Relaxed structures: R-3m Sr2NI(10-14) on I-42d CuInSe2(110)

4 cells of Sr2NI(10-14) on 3 of CuInSe2(110), with [1-210] along [1-10]; the film is strained by +2.2% and −3.1% in the plane and +0.5% along its normal. The learned potential PET-MAD placed the film on the substrate, for up to three pairs of terminations. DFT then relaxed up to 6 Å on each side of the interface, with the rest of the substrate held and the rest of the film rigid, and the same atoms of each slab alone.

The interface (33 Cu, 28 I, 33 In, 28 N, 66 Se and 56 Sr atoms), relaxed in r2SCAN+rVV10:
244
Lattice="4.7131 6.689 0 -16.5965 6.689 0 0 0 56" pbc="T T F"
Se -14.044 7.616 7.149
Se -6.941 7.616 7.149
Se 0.162 7.616 7.149
Se -9.491 4.078 7.316
Se -2.388 4.078 7.316
Se -11.881 10.767 7.316
Cu -4.436 3.074 8.037
In -16.115 6.515 8.021
In -9.012 6.515 8.021
In -1.908 6.515 8.021
Cu -13.929 9.763 8.037
Cu -6.826 9.763 8.037
Cu -13.288 6.815 9.258
Cu -6.184 6.815 9.258
Cu 0.919 6.815 9.258
Se -5.91 4.343 9.361
Se 1.193 4.343 9.361
Se -8.3 11.032 9.361
In -1.187 3.265 9.463
In -10.681 9.954 9.463
In -3.577 9.954 9.463
Se -1.371 0.689 9.594
Se -10.864 7.378 9.594
Se -3.761 7.378 9.594
Se -14.312 7.451 11.362
Se -7.209 7.451 11.362
Se -0.105 7.451 11.362
In -4.744 3.377 11.485
In 2.359 3.377 11.485
Cu -9.502 6.684 11.469
Cu -2.399 6.684 11.469
Cu 4.705 6.684 11.469
In -7.134 10.066 11.485
Se -9.405 4.273 11.62
Se -2.302 4.273 11.62
Se -11.795 10.962 11.62
Se -1.115 0.937 13.41
Se -10.609 7.626 13.41
Se -3.506 7.626 13.41
Cu -8.298 3.344 13.534
Cu -1.195 3.345 13.534
In -13.045 6.689 13.534
In -5.942 6.689 13.534
In 1.161 6.689 13.534
Cu -10.688 10.034 13.534
Se -6.005 4.08 13.657
Se 1.099 4.08 13.657
Se -8.395 10.769 13.657
Se -9.556 4.08 15.456
Se -2.453 4.08 15.456
Se -11.946 10.769 15.456
In 0 0 15.579
Cu -4.747 3.345 15.579
Cu 2.357 3.344 15.579
In -9.493 6.689 15.579
In -2.39 6.689 15.579
Cu -7.137 10.034 15.579
Se -14.16 7.626 15.703
Se -7.057 7.626 15.703
Se 0.046 7.626 15.703
Se -5.862 4.282 17.501
Se 1.241 4.282 17.501
Se -8.252 10.971 17.501
In -8.298 3.344 17.625
In -1.195 3.345 17.625
Cu -13.045 6.689 17.625
Cu -5.942 6.689 17.625
Cu 1.161 6.689 17.625
In -10.688 10.034 17.625
Se -1.258 0.735 17.748
Se -10.751 7.424 17.748
Se -3.648 7.424 17.748
Se -14.303 7.424 19.547
Se -7.2 7.424 19.547
Se -0.096 7.424 19.547
Cu 0 0 19.671
In -4.747 3.345 19.671
In 2.357 3.344 19.671
Cu -9.493 6.689 19.671
Cu -2.39 6.689 19.671
In -7.137 10.034 19.671
Se -9.414 4.282 19.794
Se -2.311 4.282 19.794
Se -11.804 10.971 19.794
Se -1.115 0.937 21.593
Se -10.609 7.626 21.593
Se -3.506 7.626 21.593
Cu -8.298 3.344 21.716
Cu -1.195 3.345 21.716
In -13.045 6.689 21.716
In -5.942 6.689 21.716
In 1.161 6.689 21.716
Cu -10.688 10.034 21.716
Se -6.005 4.08 21.84
Se 1.099 4.08 21.84
Se -8.395 10.769 21.84
Se -2.479 4.09 23.547
Se -9.702 4.139 23.556
Cu -4.724 3.323 23.708
In -2.395 6.667 23.722
Cu -14.166 9.957 23.746
Se -11.866 10.701 23.698
In -11.806 13.296 23.704
In -9.579 6.754 23.826
Se 0.009 7.636 23.817
Se -7.158 7.746 23.812
Se -14.098 7.551 23.949
Cu -7.336 10.209 24.018
In -0.957 3.288 25.49
Se -5.927 4.356 25.477
Cu 1.186 6.573 25.594
In -3.611 10.01 25.556
Se 1.386 4.236 25.722
Cu -6.132 6.761 25.678
Se -1.304 0.748 25.76
Se -3.785 7.436 25.809
Se -10.864 7.476 26.022
In -10.59 10.146 25.97
Cu -13.195 6.559 26.059
Se -8.125 10.871 26.178
In -4.536 3.055 27.166
Cu -9.046 6.639 27.155
Cu -2.171 6.557 27.228
Cu -16.419 6.693 27.435
Se 0.007 7.271 27.546
Se -2.281 4.223 27.56
Se -8.941 4.296 27.898
Se -6.882 6.966 27.924
Se -14.372 7.639 27.885
Se -12.074 11.117 27.903
In 2.023 3.524 28.297
In -5.985 9.237 28.589
Sr -1.208 3.229 30.243
Sr 1.26 6.738 30.242
N 1.39 4.032 30.325
I -4.761 3.352 30.424
Sr -10.708 5.301 30.431
I -2.505 6.762 30.433
Sr -8.572 8.258 30.397
I -11.811 8.343 30.595
I -9.3 11.541 30.573
N -6.001 9.274 30.695
N -1.122 0.795 30.879
Sr -15.122 7.935 30.863
Sr -12.582 11.565 30.91
Sr -8.031 3.297 30.969
Sr -5.798 6.445 30.971
N -8.388 5.883 31.076
Sr 1.394 4.011 33.18
Sr -1.045 0.743 33.328
Sr -5.819 9.111 33.284
I -2.034 3.966 33.451
Sr -8.192 5.771 33.453
I 0.295 7.268 33.453
I -11.543 5.616 33.634
N -5.597 6.479 33.587
N -15.056 8.145 33.58
I -9.165 8.979 33.626
N -3.27 9.778 33.594
N -12.741 11.436 33.573
Sr -5.412 3.809 33.912
Sr -3.061 7.162 33.87
Sr -12.504 8.808 33.912
Sr -10.16 12.164 33.923
Sr -5.589 6.44 36.218
Sr -15.066 8.112 36.218
Sr -3.232 9.784 36.218
Sr -12.709 11.456 36.218
I -1.824 1.291 36.56
N -5.389 3.794 36.56
I 0.533 4.636 36.56
I -8.944 6.308 36.56
N -3.033 7.139 36.56
N -12.509 8.811 36.56
I -6.587 9.652 36.56
N -10.153 12.155 36.56
Sr -2.833 4.494 36.893
Sr -12.31 6.167 36.893
Sr -0.477 7.839 36.893
Sr -9.954 9.511 36.893
Sr -5.356 3.773 39.206
Sr -2.999 7.117 39.206
Sr -12.476 8.79 39.206
Sr -10.12 12.134 39.206
I 0.766 1.969 39.547
I -8.711 3.641 39.547
N -2.8 4.472 39.548
I 3.122 5.314 39.547
N -12.276 6.144 39.548
I -6.354 6.986 39.547
N -0.443 7.817 39.548
N -9.92 9.489 39.548
Sr -2.601 1.828 39.881
Sr -0.244 5.172 39.881
Sr -9.721 6.844 39.881
Sr -7.364 10.189 39.881
Sr -2.767 4.451 42.193
Sr -12.243 6.123 42.193
Sr -0.41 7.795 42.193
Sr -9.886 9.468 42.193
N -2.567 1.805 42.535
I -6.121 4.319 42.535
N -0.21 5.15 42.535
N -9.687 6.822 42.535
I -3.765 7.664 42.535
I -13.241 9.336 42.535
N -7.33 10.167 42.535
I -10.885 12.681 42.535
Sr -0.011 2.506 42.868
Sr -9.488 4.178 42.868
Sr 2.346 5.85 42.868
Sr -7.131 7.522 42.868
Sr -2.542 1.787 45.21
Sr -0.185 5.132 45.21
Sr -9.662 6.804 45.21
Sr -7.305 10.148 45.21
N -0.016 2.507 45.491
N -9.492 4.179 45.491
I -3.504 4.97 45.538
N 2.341 5.851 45.491
I -12.98 6.642 45.538
N -7.136 7.524 45.491
I -1.147 8.314 45.538
I -10.624 9.986 45.538
Sr -6.901 4.856 45.745
Sr -4.545 8.2 45.745
Sr -14.021 9.873 45.745
Sr -11.665 13.217 45.745
Sr 0.071 2.444 48.105
Sr -9.405 4.116 48.105
Sr 2.428 5.788 48.105
Sr -7.049 7.461 48.105
N -6.791 4.774 48.202
N -4.434 8.119 48.202
N -13.911 9.791 48.202
N -11.554 13.136 48.202
Sr -4.385 5.587 48.678
Sr -13.862 7.26 48.678
Sr -2.028 8.932 48.678
Sr -11.505 10.604 48.678
I -3.255 2.288 48.87
I -0.899 5.632 48.87
I -10.375 7.305 48.87
I -8.019 10.649 48.87

The strained slab of R-3m Sr2NI(10-14) alone (28 I, 28 N and 56 Sr atoms), relaxed in r2SCAN+rVV10:
112
Lattice="4.7131 6.689 0 -16.5965 6.689 0 0 0 32" pbc="T T F"
I -4.658 3.282 6.612
I -2.301 6.627 6.608
I -11.778 8.299 6.609
I -9.421 11.643 6.611
Sr -1.165 3.324 6.85
Sr -10.641 4.996 6.85
Sr 1.191 6.668 6.85
Sr -8.285 8.341 6.85
N -1.121 0.79 7.366
N 1.235 4.135 7.366
N -8.242 5.808 7.366
N -5.885 9.152 7.366
Sr -5.63 6.471 7.466
Sr -15.106 8.143 7.466
Sr -3.274 9.814 7.466
Sr -12.75 11.487 7.466
Sr -1.039 0.733 9.806
Sr 1.317 4.078 9.807
Sr -8.159 5.75 9.806
Sr -5.803 9.095 9.807
I -2.08 3.97 9.975
I -11.556 5.642 9.975
I 0.277 7.314 9.975
I -9.2 8.987 9.975
N -5.56 6.421 10.077
N -15.037 8.094 10.077
N -3.204 9.766 10.077
N -12.68 11.438 10.077
Sr -5.399 3.805 10.379
Sr -3.043 7.15 10.379
Sr -12.519 8.822 10.379
Sr -10.162 12.167 10.379
Sr -5.574 6.432 12.685
Sr -15.05 8.104 12.685
Sr -3.217 9.776 12.685
Sr -12.694 11.449 12.685
I -1.808 1.284 13.026
N -5.374 3.786 13.027
I 0.548 4.628 13.026
I -8.928 6.3 13.026
N -3.017 7.131 13.027
N -12.494 8.803 13.027
I -6.572 9.645 13.026
N -10.137 12.148 13.027
Sr -2.818 4.487 13.36
Sr -12.294 6.159 13.36
Sr -0.461 7.831 13.36
Sr -9.938 9.503 13.36
Sr -5.341 3.765 15.672
Sr -2.984 7.11 15.672
Sr -12.46 8.782 15.672
Sr -10.104 12.127 15.672
I 0.781 1.962 16.014
I -8.695 3.634 16.014
N -2.784 4.464 16.014
I 3.138 5.306 16.014
N -12.261 6.137 16.014
I -6.339 6.978 16.014
N -0.428 7.809 16.014
N -9.904 9.481 16.014
Sr -2.585 1.82 16.347
Sr -0.228 5.164 16.347
Sr -9.705 6.837 16.347
Sr -7.348 10.181 16.347
Sr -2.751 4.443 18.66
Sr -12.228 6.115 18.66
Sr -0.395 7.788 18.66
Sr -9.871 9.46 18.66
N -2.551 1.798 19.002
I -6.106 4.312 19.001
N -0.195 5.142 19.002
N -9.671 6.814 19.002
I -3.749 7.656 19.001
I -13.226 9.328 19.001
N -7.315 10.159 19.002
I -10.869 12.673 19.001
Sr 0.004 2.498 19.334
Sr -9.472 4.17 19.334
Sr 2.361 5.842 19.334
Sr -7.115 7.515 19.334
Sr -2.526 1.779 21.676
Sr -0.17 5.124 21.676
Sr -9.646 6.796 21.676
Sr -7.29 10.141 21.676
N 0 2.499 21.957
N -9.477 4.171 21.957
I -3.488 4.962 22.005
N 2.357 5.843 21.957
I -12.965 6.634 22.005
N -7.12 7.516 21.957
I -1.131 8.306 22.005
I -10.608 9.979 22.005
Sr -6.886 4.848 22.212
Sr -4.529 8.193 22.212
Sr -14.006 9.865 22.212
Sr -11.649 13.209 22.212
Sr 0.087 2.436 24.572
Sr -9.39 4.108 24.572
Sr 2.443 5.781 24.572
Sr -7.033 7.453 24.572
N -6.775 4.767 24.668
N -4.418 8.111 24.668
N -13.895 9.784 24.668
N -11.539 13.128 24.668
Sr -4.37 5.58 25.144
Sr -13.846 7.252 25.144
Sr -2.013 8.924 25.144
Sr -11.49 10.596 25.144
I -3.24 2.28 25.337
I -0.883 5.625 25.337
I -10.36 7.297 25.337
I -8.003 10.642 25.337
